Relaxed surfaces of RhAl4F15 (R-3c)

Miller indices refer to the conventional cell with roughly a = 4.8 Å, c = 63.6 Å. A slab's termination, or an adsorbate's site, needn't be the most stable one. Unless it was free, the lattice is the bulk crystal's, which may come from another functional.

A (11-20) slab (24 Al, 90 F and 6 Rh atoms), relaxed in HSE06+D4 with the first 65 atoms held:
120
Lattice="8.3873 0 0 2.7958 21.3397 0 0 0 21.1406" pbc="T T F"
F 3.501 12.873 5.456
F 4.886 19.137 5.456
F 7.873 14.55 5.627
F 8.901 17.46 5.627
F 7.907 1.812 5.688
F 8.928 4.67 5.749
F 5.051 6 5.749
F 6.072 8.858 5.688
F 2.864 1.179 5.957
F 2.728 9.491 5.957
F 5.551 1.364 6.336
F 8.428 9.306 6.336
F 5.582 13.949 6.52
F 2.805 18.06 6.52
F 2.796 5.335 6.685
Rh 4.092 0.124 6.884
Rh 1.5 10.546 6.884
Al 4.251 12.804 6.922
Al 4.137 19.206 6.922
Al 7.02 2.219 7.013
Al 6.959 8.45 7.013
Al 7.04 14.929 6.994
Al 9.734 17.08 6.994
Al 1.384 4.287 7.109
Al 4.208 6.383 7.109
F 2.954 11.705 7.584
F 5.456 11.701 7.621
F 8.387 16.005 7.61
F 2.931 20.309 7.621
F 5.434 20.304 7.584
F 8.406 3.201 7.706
F 5.573 7.468 7.706
F 2.468 15.869 7.674
F 5.919 16.14 7.674
F 5.928 3.377 7.846
F 8.051 7.293 7.846
F 8.559 11.831 7.817
F 8.215 20.178 7.817
F 2.548 3.172 7.868
F 3.044 7.498 7.868
F 3.88 13.861 8.298
F 4.507 18.148 8.298
F 7.061 1.11 8.392
F 6.918 9.559 8.392
F 7.263 13.879 8.393
F 9.511 18.13 8.393
F 4.054 1.105 8.528
F 1.086 5.325 8.519
F 4.506 5.344 8.519
F 1.537 9.564 8.528
F 1.48 1.136 8.716
F 4.112 9.534 8.716
F 9.798 13.868 8.836
F 6.977 18.142 8.836
F 6.989 5.335 9.077
Al 2.797 14.932 9.227
Al 5.59 17.077 9.227
Rh 0 0 9.32
Rh 5.592 10.67 9.32
Al 8.406 12.815 9.285
Al 8.369 19.194 9.285
Al 2.814 2.145 9.355
Al 5.593 4.262 9.413
Al 8.386 6.408 9.413
Al 2.777 8.524 9.355
F 4.194 16.005 9.559
F 4.206 3.199 9.799
F 1.386 7.471 9.799
F 7.063 11.803 9.904
F 9.711 20.207 9.904
F 9.635 11.776 10.111
F 6.67 15.994 10.123
F 10.105 16.015 10.123
F 7.139 20.234 10.111
F 1.677 3.209 10.247
F 3.915 7.461 10.247
F 4.286 11.784 10.239
F 4.102 20.226 10.239
F 6.667 3.188 10.343
F 7.312 7.482 10.343
F 2.978 1.16 10.82
F 2.614 9.51 10.82
F 8.129 13.84 10.77
F 3.136 14.044 10.792
F 5.252 17.965 10.792
F 8.646 18.169 10.77
F 5.605 13.873 10.949
F 2.782 18.136 10.949
F 8.23 1.021 11.006
F 5.259 5.199 10.965
F 2.796 5.335 11.046
F 8.72 5.471 10.965
F 5.749 9.649 11.006
F 5.731 1.037 11.072
F 8.248 9.632 11.072
Al 6.973 14.959 11.53
Al 9.802 17.051 11.53
Al 1.447 4.255 11.645
Al 4.145 6.415 11.645
Al 4.219 12.882 11.623
Al 4.168 19.128 11.623
Al 7.038 2.131 11.715
Al 6.941 8.539 11.715
Rh 9.692 10.79 11.73
Rh 7.083 21.219 11.73
F 8.387 16.005 11.944
F 8.374 3.274 12.104
F 5.604 7.396 12.104
F 2.749 12.014 12.271
F 5.638 19.996 12.271
F 8.481 11.844 12.654
F 8.293 20.166 12.654
F 5.094 12.465 12.948
F 6.141 15.35 12.891
F 2.246 16.659 12.891
F 3.293 19.545 12.948
F 2.269 3.865 13.011
F 3.322 6.805 13.011
F 6.304 2.212 13.184
F 7.675 8.458 13.184

A (11-20) slab with CO added as an adsorbate (24 Al, 1 C, 90 F, 1 O and 6 Rh atoms), relaxed in HSE06+D4 with the first 65 atoms held:
122
Lattice="8.3873 0 0 2.7958 21.3397 0 0 0 21.1406" pbc="T T F"
F 3.501 12.873 5.456
F 4.886 19.137 5.456
F 7.873 14.55 5.627
F 8.901 17.46 5.627
F 7.907 1.812 5.688
F 8.928 4.67 5.749
F 5.051 6 5.749
F 6.072 8.858 5.688
F 2.864 1.179 5.957
F 2.728 9.491 5.957
F 5.551 1.364 6.336
F 8.428 9.306 6.336
F 5.582 13.949 6.52
F 2.805 18.06 6.52
F 2.796 5.335 6.685
Rh 4.092 0.124 6.884
Rh 1.5 10.546 6.884
Al 4.251 12.804 6.922
Al 4.137 19.206 6.922
Al 7.02 2.219 7.013
Al 6.959 8.45 7.013
Al 7.04 14.929 6.994
Al 9.734 17.08 6.994
Al 1.384 4.287 7.109
Al 4.208 6.383 7.109
F 2.954 11.705 7.584
F 5.456 11.701 7.621
F 8.387 16.005 7.61
F 2.931 20.309 7.621
F 5.434 20.304 7.584
F 8.406 3.201 7.706
F 5.573 7.468 7.706
F 2.468 15.869 7.674
F 5.919 16.14 7.674
F 5.928 3.377 7.846
F 8.051 7.293 7.846
F 8.559 11.831 7.817
F 8.215 20.178 7.817
F 2.548 3.172 7.868
F 3.044 7.498 7.868
F 3.88 13.861 8.298
F 4.507 18.148 8.298
F 7.061 1.11 8.392
F 6.918 9.559 8.392
F 7.263 13.879 8.393
F 9.511 18.13 8.393
F 4.054 1.105 8.528
F 1.086 5.325 8.519
F 4.506 5.344 8.519
F 1.537 9.564 8.528
F 1.48 1.136 8.716
F 4.112 9.534 8.716
F 9.798 13.868 8.836
F 6.977 18.142 8.836
F 6.989 5.335 9.077
Al 2.797 14.932 9.227
Al 5.59 17.077 9.227
Rh 0 0 9.32
Rh 5.592 10.67 9.32
Al 8.406 12.815 9.285
Al 8.369 19.194 9.285
Al 2.814 2.145 9.355
Al 5.593 4.262 9.413
Al 8.386 6.408 9.413
Al 2.777 8.524 9.355
F 4.193 16.009 9.558
F 4.205 3.199 9.799
F 1.386 7.469 9.805
F 7.037 11.816 9.906
F 9.711 20.21 9.903
F 6.668 16.01 10.133
F 10.108 16.019 10.126
F 7.142 20.233 10.109
F 3.918 7.447 10.223
F 4.287 11.786 10.238
F 9.556 11.796 10.152
F 4.102 20.23 10.242
F 1.678 3.203 10.257
F 6.664 3.19 10.346
F 7.313 7.477 10.357
F 2.98 1.16 10.82
F 2.641 9.5 10.825
F 8.114 13.865 10.765
F 3.141 14.053 10.795
F 5.249 17.97 10.793
F 8.649 18.176 10.769
F 8.227 1.022 11.007
F 5.247 5.197 10.967
F 2.792 5.319 11.045
F 8.716 5.468 10.967
F 5.76 9.641 11.01
F 5.599 13.898 10.951
F 2.78 18.144 10.951
F 5.731 1.037 11.075
F 8.27 9.591 11.176
Al 6.977 14.969 11.534
Al 9.803 17.053 11.529
Al 1.435 4.253 11.648
Al 4.12 6.416 11.625
Al 4.235 12.893 11.611
Al 4.166 19.128 11.622
Al 7.033 2.128 11.714
Al 6.92 8.517 11.734
Rh 7.082 21.216 11.73
Rh 9.733 10.738 11.848
F 8.387 16.023 11.952
F 8.373 3.266 12.106
F 5.575 7.378 12.104
F 2.769 12.04 12.284
F 5.637 19.995 12.272
F 8.5 11.868 12.681
F 8.291 20.165 12.659
F 3.248 6.895 12.941
F 5.121 12.441 12.922
F 6.159 15.337 12.911
F 2.25 16.671 12.892
F 3.297 19.552 12.949
F 2.239 3.919 13.041
F 6.299 2.223 13.182
F 7.586 8.397 13.238
C 1.588 9.817 13.454
O 1.778 9.331 14.441
